Relaxed structures from a DFT study of SiMe3(OH) adsorbed on hydroxylated α-Al2O3(0001), with 15.3 bridging OH per nm²

They can include metastable forms and reference structures, such as a clean host or a free molecule. Learned potentials proposed many of the starting structures, and made any amorphous part.

The free adsorbate (C3H10OSi), relaxed in r2SCAN+rVV10:
15
C3H10OSi
Si 0.029 -0.003 -0.298
C -1.821 0.148 -0.214
H -2.17 0.176 0.82
H -2.303 -0.698 -0.708
H -2.161 1.06 -0.708
C 0.857 1.459 0.516
H 1.946 1.396 0.441
H 0.607 1.515 1.578
H 0.546 2.397 0.05
C 0.608 -1.577 0.523
H 0.351 -1.587 1.585
H 0.15 -2.453 0.06
H 1.693 -1.692 0.45
O 0.374 -0.034 -1.918
H 1.294 -0.105 -2.176

A slab (Al49C3H31O85Si), relaxed in r2SCAN+rVV10 with the first 35 atoms held:
169
Lattice="12.5758 0 0 -6.2879 10.891 0 0 0 28" pbc="T T F"
Al 0.001 0 5
Al 8.085 1.556 5
Al 3.594 3.112 5
Al -0.897 4.668 5
Al 7.187 6.224 5
Al 2.696 7.78 5
Al -1.796 9.335 5
O 11.002 0.59 5.137
O 1.299 1.069 5.137
O 3.871 1.453 5.137
O 6.511 2.146 5.137
O 9.383 2.625 5.137
O -0.621 3.009 5.137
O 2.019 3.702 5.137
O 4.892 4.181 5.137
O 7.464 4.565 5.137
O -2.472 5.258 5.137
O 0.401 5.737 5.137
O 2.972 6.121 5.137
O 5.612 6.814 5.137
O -4.091 7.293 5.137
O -1.519 7.677 5.137
O 1.121 8.369 5.137
O 3.994 8.848 5.137
O 6.565 9.233 5.137
O -3.37 9.925 5.137
O -0.498 10.404 5.137
O 2.074 10.789 5.137
Al 5.391 1.038 6.002
Al 0.899 2.594 6.002
Al 8.984 4.149 6.002
Al 4.492 5.705 6.002
Al 0.001 7.261 6.002
Al -4.49 8.817 6.002
Al 3.594 10.373 6.002
Al 2.695 0.519 6.282
Al 10.78 2.075 6.281
Al 6.289 3.631 6.281
Al 1.797 5.187 6.281
Al -2.693 6.743 6.28
Al 5.39 8.299 6.281
Al 0.899 9.854 6.28
O 4.275 0.066 7.281
O 6.788 0.56 7.278
O 9.597 0.934 7.278
O -0.215 1.622 7.28
O 2.298 2.115 7.279
O 5.106 2.49 7.279
O 7.868 3.178 7.281
O 10.382 3.671 7.278
O 0.616 4.045 7.279
O 3.378 4.733 7.281
O 5.891 5.228 7.279
O 8.7 5.601 7.279
O -1.114 6.289 7.281
O 1.399 6.783 7.278
O 4.209 7.156 7.28
O 6.97 7.845 7.281
O -3.093 8.338 7.279
O -0.284 8.712 7.279
O 2.477 9.402 7.278
O 4.992 9.895 7.277
O -4.776 10.268 7.281
Al 7.188 6.223 8.145
Al -0.001 0.001 8.154
Al 8.086 1.555 8.151
Al 3.594 3.111 8.152
Al -0.895 4.666 8.152
Al 2.695 7.779 8.151
Al -1.795 9.334 8.151
Al 5.386 1.038 8.612
Al 0.897 2.592 8.613
Al 8.984 4.149 8.61
Al 4.489 5.708 8.613
Al -0.001 7.262 8.611
Al -4.495 8.82 8.611
Al 3.59 10.376 8.61
O 8.359 0.122 9.462
O 11.187 0.483 9.461
O 1.112 0.962 9.469
O 3.869 1.678 9.466
O 6.693 2.035 9.468
O 9.196 2.521 9.466
O -0.622 3.233 9.464
O 2.204 3.59 9.468
O 4.707 4.078 9.467
O 7.462 4.787 9.461
O -2.287 5.145 9.466
O 0.215 5.632 9.467
O 2.971 6.343 9.464
O 5.798 6.703 9.477
O 8.3 7.187 9.466
O -1.52 7.901 9.463
O 1.304 8.256 9.467
O 3.802 8.742 9.456
O 6.56 9.452 9.467
O -3.187 9.813 9.469
O -0.684 10.3 9.466
Al 2.696 0.518 10.392
Al 10.781 2.072 10.387
Al 6.287 3.628 10.384
Al 1.798 5.186 10.389
Al -2.687 6.741 10.385
Al 5.375 8.304 10.385
Al 0.901 9.852 10.386
Al 12.552 0.017 10.73
Al 8.062 1.576 10.723
Al 3.571 3.132 10.724
Al -0.918 4.687 10.723
Al 7.176 6.23 10.708
Al 2.675 7.798 10.724
Al -1.817 9.357 10.723
O 6.936 0.444 11.61
O 9.602 1.104 11.569
O -0.425 1.541 11.63
O 2.445 2.001 11.61
O 5.114 2.663 11.57
O 7.662 3.102 11.627
O -2.045 3.556 11.61
H 8.422 3.708 11.644
O 0.623 4.212 11.569
O 3.174 4.657 11.625
O 6.051 5.12 11.622
H 3.919 5.281 11.642
O 8.713 5.764 11.563
O -1.319 6.21 11.627
O 1.552 6.666 11.615
O 4.217 7.338 11.576
O 6.807 7.773 11.619
O -2.944 8.223 11.608
H 7.555 8.4 11.602
O -0.277 8.878 11.567
O 2.272 9.324 11.621
O 5.124 9.784 11.577
H 3.027 9.937 11.633
O -4.766 10.428 11.565
O -2.218 10.877 11.629
H 4.824 0.599 11.653
H 0.33 2.154 11.654
H -0.565 6.823 11.652
H 7.333 0.158 12.436
H 2.824 1.716 12.444
H -1.653 3.271 12.439
H 6.47 4.794 12.422
H 1.953 6.385 12.441
H -2.555 7.938 12.438
H 9.769 1.359 12.476
H 5.278 2.913 12.478
H 0.792 4.47 12.475
H 8.894 5.999 12.473
H 4.357 7.627 12.486
H -0.105 9.131 12.473
H 5.293 9.58 12.503
H -4.613 10.646 12.484
H 6.228 7.906 13.081
O 5.707 8.154 13.904
H 4.285 5.375 13.989
H 7.404 5.472 14.269
C 4.247 5.903 14.946
H 3.305 6.46 14.976
Si 5.694 7.07 15.146
C 7.301 6.108 15.153
H 8.158 6.788 15.176
H 4.211 5.157 15.745
H 7.375 5.456 16.027
C 5.516 8.045 16.722
H 4.615 8.663 16.691
H 6.369 8.712 16.869
H 5.443 7.394 17.596

A slab (Al49C3H31O85Si), relaxed in r2SCAN+rVV10 with the first 35 atoms held:
169
Lattice="12.5758 0 0 -6.2879 10.891 0 0 0 28" pbc="T T F"
Al 0.001 0 5
Al 8.085 1.556 5
Al 3.594 3.112 5
Al -0.897 4.668 5
Al 7.187 6.224 5
Al 2.696 7.78 5
Al -1.796 9.335 5
O 11.002 0.59 5.137
O 1.299 1.069 5.137
O 3.871 1.453 5.137
O 6.511 2.146 5.137
O 9.383 2.625 5.137
O -0.621 3.009 5.137
O 2.019 3.702 5.137
O 4.892 4.181 5.137
O 7.464 4.565 5.137
O -2.472 5.258 5.137
O 0.401 5.737 5.137
O 2.972 6.121 5.137
O 5.612 6.814 5.137
O -4.091 7.293 5.137
O -1.519 7.677 5.137
O 1.121 8.369 5.137
O 3.994 8.848 5.137
O 6.565 9.233 5.137
O -3.37 9.925 5.137
O -0.498 10.404 5.137
O 2.074 10.789 5.137
Al 5.391 1.038 6.002
Al 0.899 2.594 6.002
Al 8.984 4.149 6.002
Al 4.492 5.705 6.002
Al 0.001 7.261 6.002
Al -4.49 8.817 6.002
Al 3.594 10.373 6.002
Al 2.695 0.52 6.281
Al 10.78 2.075 6.281
Al 6.288 3.631 6.282
Al 1.798 5.187 6.281
Al -2.694 6.742 6.281
Al 5.39 8.298 6.281
Al 0.9 9.854 6.28
O 4.275 0.066 7.281
O 6.788 0.559 7.278
O 9.597 0.933 7.278
O -0.217 1.622 7.279
O 2.298 2.115 7.277
O 5.105 2.488 7.281
O 7.868 3.177 7.281
O 10.381 3.671 7.278
O 0.614 4.045 7.278
O 3.378 4.733 7.28
O 5.891 5.226 7.279
O 8.699 5.601 7.279
O -1.114 6.289 7.281
O 1.399 6.782 7.279
O 4.209 7.156 7.279
O 6.971 7.845 7.281
O -3.092 8.339 7.279
O -0.283 8.712 7.279
O 2.479 9.4 7.28
O 4.992 9.894 7.278
O -4.773 10.267 7.279
Al -1.794 9.335 8.145
Al 0.001 0 8.151
Al 8.086 1.554 8.151
Al 3.592 3.112 8.155
Al -0.897 4.666 8.151
Al 7.187 6.222 8.152
Al 2.698 7.777 8.152
Al 5.386 1.04 8.611
Al 0.896 2.596 8.611
Al 8.979 4.149 8.612
Al 4.49 5.704 8.613
Al 0.001 7.26 8.61
Al -4.494 8.819 8.612
Al 3.592 10.373 8.611
O 8.361 0.121 9.463
O 11.185 0.476 9.467
O 1.107 0.962 9.457
O 3.865 1.671 9.468
O 6.694 2.033 9.469
O 9.197 2.52 9.466
O -0.623 3.234 9.462
O 2.204 3.593 9.462
O 4.705 4.073 9.469
O 7.462 4.789 9.466
O -2.289 5.146 9.468
O 0.213 5.632 9.467
O 2.971 6.344 9.464
O 5.797 6.701 9.468
O 8.3 7.189 9.467
O -1.521 7.898 9.461
O 1.306 8.257 9.466
O 3.808 8.743 9.466
O 6.563 9.455 9.463
O -3.184 9.814 9.476
O -0.683 10.298 9.466
Al 2.68 0.523 10.385
Al 10.781 2.072 10.386
Al 6.289 3.629 10.392
Al 1.799 5.183 10.388
Al -2.696 6.739 10.383
Al 5.391 8.297 10.388
Al 0.907 9.852 10.385
Al 12.556 0.018 10.724
Al 8.064 1.577 10.723
Al 3.57 3.127 10.732
Al -0.921 4.687 10.723
Al 7.164 6.243 10.723
Al 2.675 7.798 10.723
Al -1.806 9.341 10.707
O 6.937 0.443 11.608
H 4.858 0.62 11.607
O 9.604 1.098 11.567
O -0.423 1.544 11.622
O 2.431 2.002 11.581
H 0.332 2.156 11.635
O 5.115 2.648 11.565
O 7.663 3.097 11.629
O -2.046 3.555 11.61
O 0.619 4.215 11.569
O 3.169 4.651 11.63
O 6.039 5.112 11.61
O 8.707 5.774 11.569
O -1.321 6.213 11.627
O 1.548 6.667 11.61
H -0.562 6.82 11.645
O 4.216 7.323 11.569
O 6.766 7.768 11.623
O -2.933 8.232 11.619
H 7.511 8.393 11.637
O -0.269 8.875 11.563
O 2.274 9.321 11.627
O 5.145 9.777 11.614
O -4.766 10.447 11.574
O -2.177 10.882 11.619
H 8.417 3.71 11.653
H 3.923 5.264 11.654
H 3.029 9.934 11.652
H 7.326 0.158 12.438
H -1.651 3.269 12.436
H 6.418 4.828 12.444
H 1.94 6.383 12.439
H -2.518 7.907 12.423
H 5.545 9.495 12.44
H 9.776 1.35 12.474
H 2.605 1.792 12.505
H 5.27 2.867 12.484
H 0.786 4.469 12.476
H 8.873 6.021 12.478
H 4.385 7.581 12.475
H -0.089 9.108 12.473
H -4.623 10.725 12.487
H 3.529 0.09 13.085
O 3.004 0.313 13.913
H -4.689 8.403 13.953
H -1.561 8.518 14.23
C -4.726 8.92 14.916
H 6.904 9.469 14.955
C -1.673 9.141 15.122
Si -3.287 10.093 15.131
H -0.821 9.825 15.16
H 7.821 8.164 15.706
H -1.599 8.476 15.986
C 2.818 0.14 16.729
H 1.914 0.753 16.712
H 3.667 0.807 16.894
H -3.542 10.358 17.586

A slab (Al49C3H31O85Si), relaxed in r2SCAN+rVV10 with the first 35 atoms held:
169
Lattice="12.5758 0 0 -6.2879 10.891 0 0 0 28" pbc="T T F"
Al 0.001 0 5
Al 8.085 1.556 5
Al 3.594 3.112 5
Al -0.897 4.668 5
Al 7.187 6.224 5
Al 2.696 7.78 5
Al -1.796 9.335 5
O 11.002 0.59 5.137
O 1.299 1.069 5.137
O 3.871 1.453 5.137
O 6.511 2.146 5.137
O 9.383 2.625 5.137
O -0.621 3.009 5.137
O 2.019 3.702 5.137
O 4.892 4.181 5.137
O 7.464 4.565 5.137
O -2.472 5.258 5.137
O 0.401 5.737 5.137
O 2.972 6.121 5.137
O 5.612 6.814 5.137
O -4.091 7.293 5.137
O -1.519 7.677 5.137
O 1.121 8.369 5.137
O 3.994 8.848 5.137
O 6.565 9.233 5.137
O -3.37 9.925 5.137
O -0.498 10.404 5.137
O 2.074 10.789 5.137
Al 5.391 1.038 6.002
Al 0.899 2.594 6.002
Al 8.984 4.149 6.002
Al 4.492 5.705 6.002
Al 0.001 7.261 6.002
Al -4.49 8.817 6.002
Al 3.594 10.373 6.002
Al 2.695 0.52 6.281
Al 10.78 2.075 6.281
Al 6.289 3.631 6.282
Al 1.797 5.187 6.281
Al -2.694 6.742 6.281
Al 5.391 8.298 6.282
Al 0.9 9.854 6.28
O 4.275 0.066 7.281
O 6.788 0.559 7.279
O 9.598 0.933 7.278
O -0.217 1.622 7.279
O 2.298 2.115 7.277
O 5.106 2.488 7.281
O 7.868 3.177 7.282
O 10.381 3.671 7.278
O 0.614 4.045 7.277
O 3.378 4.734 7.279
O 5.891 5.226 7.279
O 8.699 5.601 7.279
O -1.114 6.289 7.281
O 1.399 6.782 7.278
O 4.209 7.156 7.279
O 6.971 7.844 7.281
O -3.092 8.339 7.279
O -0.283 8.712 7.279
O 2.479 9.4 7.28
O 4.992 9.894 7.278
O -4.774 10.267 7.279
Al -1.795 9.335 8.145
Al 0.001 -0.001 8.151
Al 8.087 1.554 8.151
Al 3.593 3.113 8.152
Al -0.897 4.666 8.151
Al 7.188 6.222 8.152
Al 2.698 7.777 8.151
Al 5.387 1.039 8.61
Al 0.895 2.595 8.61
Al 8.98 4.15 8.612
Al 4.49 5.705 8.613
Al 0 7.26 8.61
Al -4.494 8.818 8.614
Al 3.593 10.372 8.611
O 8.361 0.121 9.461
O 11.185 0.476 9.467
O 1.107 0.96 9.455
O 3.868 1.673 9.469
O 6.692 2.033 9.471
O 9.196 2.519 9.466
O -0.623 3.233 9.463
O 2.205 3.594 9.46
O 4.706 4.075 9.468
O 7.462 4.788 9.466
O -2.289 5.146 9.469
O 0.213 5.632 9.466
O 2.971 6.343 9.464
O 5.797 6.701 9.47
O 8.3 7.189 9.467
O -1.522 7.899 9.461
O 1.306 8.256 9.466
O 3.808 8.743 9.467
O 6.564 9.455 9.465
O -3.185 9.816 9.475
O -0.683 10.298 9.466
Al 2.68 0.523 10.385
Al 10.782 2.071 10.386
Al 6.289 3.629 10.389
Al 1.798 5.184 10.386
Al -2.695 6.739 10.39
Al 5.392 8.297 10.39
Al 0.906 9.851 10.383
Al 12.557 0.018 10.725
Al 8.065 1.576 10.722
Al 3.568 3.127 10.725
Al -0.921 4.687 10.723
Al 7.164 6.245 10.725
Al 2.676 7.798 10.723
Al -1.808 9.341 10.708
O 6.938 0.44 11.605
H 4.862 0.615 11.601
O 9.604 1.098 11.567
O -0.423 1.544 11.621
O 2.423 2.005 11.568
H 0.333 2.156 11.633
O 5.11 2.655 11.576
O 7.661 3.095 11.63
O -2.047 3.555 11.609
O 0.62 4.215 11.57
O 3.172 4.651 11.629
O 6.041 5.109 11.614
H 3.923 5.268 11.648
O 8.706 5.772 11.571
O -1.322 6.21 11.627
O 1.55 6.666 11.61
H -0.567 6.823 11.649
O 4.216 7.321 11.569
O 6.764 7.766 11.629
O -2.938 8.233 11.611
O -0.27 8.874 11.562
O 2.274 9.32 11.627
O 5.142 9.778 11.612
O -4.765 10.451 11.581
O -2.177 10.882 11.621
H 8.416 3.707 11.654
H 7.513 8.385 11.66
H 3.028 9.934 11.651
H 7.326 0.155 12.436
H -1.653 3.268 12.436
H 6.439 4.827 12.441
H 1.944 6.381 12.438
H -2.557 7.949 12.446
H 5.535 9.502 12.444
H 9.774 1.347 12.475
H 2.584 1.767 12.488
H 5.251 2.955 12.474
H 0.785 4.474 12.476
H 8.872 6.027 12.478
H 4.386 7.574 12.475
H -0.09 9.112 12.471
H -4.635 10.71 12.5
H 3.545 0.155 13.109
O 3.025 0.424 13.922
H 5.998 1.408 13.865
H 3.532 3.514 13.984
H 5.949 0.011 14.943
C 5.671 1.065 14.851
C 3.347 3.08 14.971
Si 3.827 1.275 15.089
H 2.278 3.193 15.171
H 6.236 1.62 15.604
H 3.883 3.683 15.709
C 3.302 0.607 16.747
H 2.218 0.668 16.862
H -2.699 10.45 16.856
H 3.756 1.168 17.568

A slab (Al49C3H31O85Si), relaxed in r2SCAN+rVV10 with the first 35 atoms held:
169
Lattice="12.5758 0 0 -6.2879 10.891 0 0 0 28" pbc="T T F"
Al 0.001 0 5
Al 8.085 1.556 5
Al 3.594 3.112 5
Al -0.897 4.668 5
Al 7.187 6.224 5
Al 2.696 7.78 5
Al -1.796 9.335 5
O 11.002 0.59 5.137
O 1.299 1.069 5.137
O 3.871 1.453 5.137
O 6.511 2.146 5.137
O 9.383 2.625 5.137
O -0.621 3.009 5.137
O 2.019 3.702 5.137
O 4.892 4.181 5.137
O 7.464 4.565 5.137
O -2.472 5.258 5.137
O 0.401 5.737 5.137
O 2.972 6.121 5.137
O 5.612 6.814 5.137
O -4.091 7.293 5.137
O -1.519 7.677 5.137
O 1.121 8.369 5.137
O 3.994 8.848 5.137
O 6.565 9.233 5.137
O -3.37 9.925 5.137
O -0.498 10.404 5.137
O 2.074 10.789 5.137
Al 5.391 1.038 6.002
Al 0.899 2.594 6.002
Al 8.984 4.149 6.002
Al 4.492 5.705 6.002
Al 0.001 7.261 6.002
Al -4.49 8.817 6.002
Al 3.594 10.373 6.002
Al 2.695 0.52 6.28
Al 10.78 2.075 6.281
Al 6.289 3.631 6.282
Al 1.797 5.187 6.281
Al -2.694 6.742 6.281
Al 5.391 8.298 6.282
Al 0.9 9.854 6.28
O 4.275 0.065 7.281
O 6.788 0.559 7.279
O 9.597 0.933 7.279
O -0.217 1.622 7.279
O 2.298 2.115 7.277
O 5.106 2.488 7.28
O 7.868 3.177 7.282
O 10.381 3.671 7.278
O 0.614 4.045 7.277
O 3.378 4.734 7.279
O 5.891 5.227 7.279
O 8.699 5.601 7.28
O -1.114 6.289 7.28
O 1.399 6.782 7.278
O 4.209 7.156 7.279
O 6.971 7.845 7.282
O -3.092 8.339 7.279
O -0.283 8.712 7.279
O 2.479 9.4 7.28
O 4.993 9.894 7.278
O -4.774 10.267 7.28
Al -1.795 9.334 8.144
Al 0.001 -0.001 8.152
Al 8.086 1.554 8.152
Al 3.593 3.112 8.153
Al -0.898 4.666 8.151
Al 7.188 6.222 8.153
Al 2.698 7.777 8.151
Al 5.386 1.04 8.609
Al 0.895 2.596 8.61
Al 8.979 4.15 8.613
Al 4.49 5.705 8.613
Al 0 7.26 8.61
Al -4.494 8.818 8.614
Al 3.593 10.373 8.612
O 8.361 0.12 9.464
O 11.185 0.476 9.467
O 1.108 0.961 9.457
O 3.865 1.672 9.464
O 6.694 2.031 9.47
O 9.196 2.519 9.466
O -0.623 3.233 9.462
O 2.204 3.594 9.46
O 4.704 4.075 9.466
O 7.462 4.788 9.466
O -2.29 5.145 9.469
O 0.213 5.633 9.466
O 2.971 6.344 9.464
O 5.797 6.701 9.47
O 8.3 7.189 9.469
O -1.522 7.898 9.46
O 1.307 8.256 9.465
O 3.808 8.743 9.467
O 6.565 9.455 9.466
O -3.185 9.816 9.475
O -0.682 10.298 9.465
Al 2.681 0.525 10.385
Al 10.782 2.071 10.386
Al 6.287 3.629 10.391
Al 1.798 5.184 10.386
Al -2.696 6.739 10.389
Al 5.393 8.297 10.391
Al 0.907 9.852 10.382
Al 12.558 0.018 10.726
Al 8.064 1.577 10.724
Al 3.568 3.128 10.727
Al -0.922 4.687 10.722
Al 7.163 6.243 10.727
Al 2.676 7.797 10.723
Al -1.807 9.339 10.706
O 6.94 0.441 11.615
H 4.864 0.622 11.587
O 9.604 1.098 11.568
O -0.423 1.544 11.621
O 2.43 2.004 11.576
H 0.334 2.155 11.635
O 5.112 2.65 11.56
O 7.661 3.095 11.631
O -2.046 3.554 11.61
O 0.62 4.215 11.568
O 3.17 4.651 11.631
O 6.037 5.109 11.612
O 8.706 5.772 11.571
O -1.322 6.21 11.627
O 1.55 6.667 11.611
H -0.565 6.82 11.645
O 4.215 7.322 11.569
O 6.764 7.765 11.631
O -2.934 8.233 11.615
O -0.268 8.871 11.555
O 2.274 9.321 11.628
O 5.143 9.779 11.613
O -4.763 10.451 11.584
O -2.172 10.884 11.612
H 8.414 3.71 11.656
H 3.925 5.263 11.652
H 7.514 8.383 11.661
H 3.03 9.933 11.65
H 7.349 0.141 12.431
H -1.649 3.268 12.436
H 6.416 4.821 12.446
H 1.947 6.379 12.436
H -2.544 7.942 12.443
H 5.536 9.5 12.444
H 9.776 1.353 12.474
H 2.617 1.786 12.497
H 5.254 2.893 12.475
H 0.784 4.473 12.474
H 8.871 6.024 12.479
H 4.385 7.578 12.475
H -0.079 9.08 12.469
H -4.638 10.718 12.5
H 3.57 0.171 13.073
O 3.103 0.464 13.915
H 5.936 1.997 14.173
H 4.595 3.073 14.632
H -0.454 9.965 14.606
C 5.183 2.203 14.941
Si 4.083 0.711 15.217
C -1.111 10.105 15.47
H -1.702 9.194 15.593
H 5.72 2.478 15.853
H -0.47 10.21 16.348
H 2.322 1.858 16.512
C 2.966 0.991 16.679
H 2.32 0.126 16.846
H 3.534 1.168 17.594
